Tl4MoS4 (P-43m)

Tl4MoS4 was built from Rb4MoS4 (P-43m; itself a randomly generated crystal) by replacing Rb by Tl.

PBEsol: plane-wave DFT (VASP), gave the structure
MACE-MPA-0: machine-learned potential, relaxed for itself
r2SCAN: meta-GGA DFT (VASP), relaxed for itself

Computing times, on virtual CPUs of a shared Intel Xeon server
Method | k-points | One run
PBEsol (VASP) | 5×5×5 | 2.9 min on 1 CPU
r2SCAN (VASP) | 5×5×5 | 3.5 min on 2 CPUs
HSEsol (VASP) | 3×3×3 | 8.5 min on 8 CPUs
MACE-MPA-0 | n/a | under 1 s on 1 CPU
One run is the wall time to compute the 9-atom cell from scratch, at fixed geometry with those k-points, plus any analysis of its bands, orbitals and charges, which differs between methods.

The formation energy's elemental references include the S8 molecule. The density of states is a broadened average over interpolated bands, and can be 20% or more from the value at the Fermi level itself. The spins were started parallel, and another order may lie lower.

The crystal is cubic (P-43m). Its primitive cell in fractional coordinates:
a, b, c = 6.22, 6.22, 6.22 Å; α, β, γ = 90°, 90°, 90°
S 0.2911 0.2911 0.7089
S 0.7089 0.2911 0.2911
S 0.7089 0.7089 0.7089
S 0.2911 0.7089 0.2911
Tl 0.2034 0.2034 0.2034
Tl 0.7966 0.2034 0.7966
Tl 0.7966 0.7966 0.2034
Tl 0.2034 0.7966 0.7966
Mo 0.5 0.5 0.5

At 0 K, PBEsol finds no imaginary vibration at the zone centre, though MACE-MPA-0 finds a vibration that is very soft or unstable.

Formation energy (eV/atom): PBEsol gives −0.274, MACE-MPA-0 gives −0.352
Spin moment per atom (μB): PBEsol gives 0.03, r2SCAN gives 0.22
Volume per atom (Å³): PBEsol gives 26.74, MACE-MPA-0 gives 29.36
Bulk modulus (GPa): MACE-MPA-0 gives 16
Density of states at E_F (states/eV per atom): PBEsol gives 0.60, r2SCAN gives 0.10
Highest phonon at Γ (cm⁻¹): PBEsol gives 379, MACE-MPA-0 gives 339

It has no band gap in PBEsol. With 6×6×6 k-points in place of 5×5×5, PBEsol gives a spin moment per atom of 0.00 μB.